Relaxed structures: Fm-3m LaTe(100) on P213 RhSi(100)

1 cell of LaTe(100) on 1 of RhSi(100), with [01-1] along [010]; the film is strained by +2.3% and +2.3% in the plane and −0.4% along its normal. The learned potential PET-MAD placed the film on the substrate, for up to three pairs of terminations. DFT then relaxed up to 6 Å on each side of the interface, with the rest of the substrate held and the rest of the film rigid, and the same atoms of each slab alone.

The interface (4 La, 10 Rh, 10 Si and 4 Te atoms), relaxed in r2SCAN+rVV10:
28
Lattice="4.6776 0 0 0 4.6776 0 0 0 35.84" pbc="T T F"
Si 4.167 1.924 6.727
Rh 1.879 2.722 6.745
Si 1.928 0.41 7.392
Rh 4.241 4.27 7.526
Si 2.773 2.77 8.942
Rh 0.424 1.891 8.996
Rh 2.772 0.45 9.834
Si 0.431 4.249 9.8
Si 4.239 1.909 11.282
Rh 1.894 2.797 11.268
Si 1.898 0.432 12.129
Rh 4.226 4.226 12.151
Rh 0.434 1.873 13.591
Si 2.767 2.761 13.612
Rh 2.782 0.442 14.474
Si 0.403 4.232 14.483
Rh 1.84 2.785 15.898
Si 4.195 1.938 16.026
Si 1.804 0.436 16.681
Rh 4.201 4.265 16.82
La 1.077 2.503 18.951
Te 3.437 0.184 19.439
Te 1.134 2.445 22.467
La 3.473 0.105 22.607
Te 3.489 0.091 25.721
La 1.149 2.429 25.852
La 3.495 0.076 28.781
Te 1.157 2.413 29.158

The strained slab of Fm-3m LaTe(100) alone (4 La and 4 Te atoms), relaxed in r2SCAN+rVV10:
8
Lattice="4.6776 0 0 0 4.6776 0 0 0 23.04" pbc="T T F"
Te 3.493 0.043 6.527
La 1.155 2.382 6.933
La 3.493 0.051 9.848
Te 1.154 2.39 10.001
Te 3.498 0.055 13.062
La 1.158 2.393 13.193
La 3.504 0.041 16.122
Te 1.166 2.378 16.499
